Relaxed surfaces of LiAlS2 (I-42d)

Miller indices refer to the conventional cell with roughly a = 5.6 Å, c = 10.1 Å. A slab's termination, or an adsorbate's site, needn't be the most stable one. Unless it was free, the lattice is the bulk crystal's, which may come from another functional.

A (101) slab (6 Al, 6 Li and 12 S atoms), relaxed in r2SCAN with the first 8 atoms held:
24
Lattice="5.5697 0 0 -2.7849 5.8158 0 0 0 27.984" pbc="T T F"
S 1.392 0.381 11.92
Al 0 4.482 12.397
S -1.24 2.695 13.008
Al 0 0.908 13.62
S 1.392 5.009 14.097
Li 2.785 3.149 14.842
S 1.24 1.361 15.453
Li 0 5.39 16.064
S 1.38 3.087 7.013
Al 2.441 1.492 7.997
S -1.296 5.346 8.016
Al 0.003 3.635 8.666
S 4.214 1.86 9.247
Li 2.779 5.735 9.912
S 1.217 4.01 10.559
Li 2.79 2.261 11.228
S -1.405 3.55 16.812
Al -0.026 1.831 17.265
S 4.336 0.037 17.924
Al 2.85 4.088 18.596
S 1.412 2.337 18.945
Li 2.488 0.272 19.455
S -1.723 4.533 20.494
Li -0.067 3.002 20.597

A (110) slab (6 Al, 6 Li and 12 S atoms), relaxed in r2SCAN:
24
Lattice="6.4481 0 0 -1.6371 6.2369 0 0 0 24.1215" pbc="T T F"
S -0.669 5.405 6.871
S 3.484 2.44 7.221
Li 1.5 6.22 7.289
Al 5.42 3.45 7.576
S 0.273 2.363 9.013
Li -1.565 6.199 8.964
Al 2.421 3.08 9.096
S 2.597 5.324 9.251
S 3.371 2.205 10.961
Li -0.796 3.072 11.116
S -0.535 5.507 11.148
Al 1.621 6.187 11.101
Li 2.428 3.072 13.005
S 2.689 5.507 12.974
Al -1.603 6.187 13.021
S 0.147 2.205 13.161
S -0.627 5.324 14.87
Al -0.803 3.08 15.025
S 3.497 2.363 15.108
Li 1.659 6.199 15.157
Al 2.196 3.45 16.545
Li 4.724 6.22 16.832
S 0.26 2.44 16.901
S 2.555 5.405 17.25

A (101) slab (12 Al, 12 Li and 24 S atoms), relaxed in r2SCAN with the first 22 atoms held:
48
Lattice="6.4481 0 0 -1.6371 10.047 0 0 0 28.729" pbc="T T F"
Li 4.043 1.152 11.308
Li 0 6.175 11.308
S 3.098 3.317 11.92
S -0.945 8.341 11.92
Li 0.819 2.696 12.531
Li 3.224 7.719 12.531
S -0.258 4.755 13.276
S 2.148 9.779 13.276
Al 4.043 4.24 13.753
Al 0 9.263 13.753
S 0.561 1.106 14.364
S 2.966 6.13 14.364
Al 4.861 0.76 14.976
Al 0.819 5.783 14.976
S 3.916 2.756 15.453
S -0.126 7.78 15.453
Li 1.637 2.304 16.198
Li 4.043 7.327 16.198
S 0.692 4.469 16.809
S 3.098 9.492 16.809
Li 4.861 3.848 17.421
Li 0.819 8.871 17.421
S 1.509 7.423 6.892
Li 0.341 9.388 7.226
Li -0.516 6.688 7.744
S 2.209 3.556 8.355
S 4.619 8.682 8.362
Al 2.421 8.074 8.74
Al 0.332 3.28 9.347
S 5.378 4.968 9.403
S 1.36 10.016 9.427
Al 3.21 4.621 10.05
Al -0.738 9.613 10.076
S 2.326 6.63 10.54
S -0.141 1.559 10.603
S 1.305 0.842 18.123
S 3.82 5.926 18.136
Al 1.662 5.462 18.63
Al 5.586 0.303 18.707
S 4.553 2.261 19.334
Al 2.363 2.268 19.375
S 0.644 7.308 19.369
Al 4.895 6.948 19.951
S 1.392 3.938 20.328
S 3.977 8.986 20.409
Li 5.42 3.935 20.974
Li 2.432 7.231 21.319
S 4.396 5.845 21.739

A (102) slab (12 Al, 12 Li and 24 S atoms), relaxed in r2SCAN:
48
Lattice="5.5697 0 0 0 15.1115 0 0 0 23.675" pbc="T T F"
S 4.246 1.994 6.784
S 4.392 5.625 7.019
S 3.946 13.151 6.986
Li 5.344 15.011 7.211
S 4.143 9.255 7.255
Li 5.397 11.398 7.333
Al 5.275 3.645 7.562
Al 5.28 7.479 7.764
Li 2.901 1.62 8.747
Al 2.894 13.067 8.864
S 1.35 3.614 9.049
Li 2.828 5.481 8.963
S 1.475 7.471 9.047
S 1.542 11.194 9.038
Al 2.79 9.369 9.073
S 1.438 14.827 9.053
S 4.408 1.574 10.797
S 4.18 13.033 10.776
Al 0.055 14.751 10.815
Al 0.096 3.423 10.937
S 4.051 9.113 10.928
Li 0.017 11.053 10.945
S 4.271 5.223 10.956
Li 0.059 7.27 11.1
Li 2.844 1.355 12.575
S 1.486 3.402 12.719
Al 2.881 5.202 12.738
Li 2.802 12.684 12.73
S 1.266 14.623 12.747
S 1.623 7.051 12.878
Al 2.84 8.985 12.86
S 1.395 10.703 12.899
S 4.26 1.154 14.628
S 4.135 5.011 14.626
S 4.223 8.909 14.622
S 4.327 12.542 14.637
Al 0.006 14.368 14.602
Li 0.043 3.144 14.712
Al 0.109 10.669 14.811
Li 0.116 7.005 14.928
Al 2.495 1.146 15.911
Al 2.49 4.98 16.113
Li 2.612 12.339 16.342
S 1.358 14.482 16.42
Li 2.559 8.725 16.464
S 1.607 3 16.656
S 1.161 10.585 16.689
S 1.461 6.631 16.891

A (211) slab (10 Al, 10 Li and 20 S atoms), relaxed in r2SCAN with the first 15 atoms held:
40
Lattice="6.4481 0 0 -0.7684 10.1505 0 0 0 26.9346" pbc="T T F"
Li 4.861 4.984 11.265
S 2.582 5.74 11.7
Li 4.043 1.346 11.87
S 1.763 2.185 12.106
Al 2.456 7.858 12.475
S 0.308 8.54 12.645
Al 1.637 4.22 13.08
S 5.938 4.818 13.448
Li 0.819 0.582 13.685
S 4.987 1.337 14.12
Li 5.68 7.094 14.29
S 3.401 7.933 14.526
Al 4.861 3.456 14.895
S 2.714 4.138 15.065
Al 3.274 9.968 15.5
S 4.092 0.713 7.123
Li 6.358 0.408 7.336
Al 3.742 2.279 8.521
S 1.803 3.327 8.528
Li 2.512 9.38 8.862
S 0.22 10.065 9.339
S 5.727 6.536 9.552
Li 1.349 5.513 9.656
Al 0.792 2.029 10.083
S 5.094 2.778 10.202
Al 5.686 8.404 10.638
S 3.558 9.188 11.016
S 1.889 0.44 15.875
Li 2.545 6.345 16.178
S 0.197 7.027 16.551
Li 1.684 2.685 16.841
Al -0.223 9.134 16.827
S 5.843 3.557 16.91
S 4.298 9.87 17.51
Al 5.614 5.528 18.041
S 3.529 6.251 18.378
Li 4.795 2.055 18.471
S 2.594 2.557 19.028
Al 2.221 4.646 19.178
S 0.313 5.427 19.912
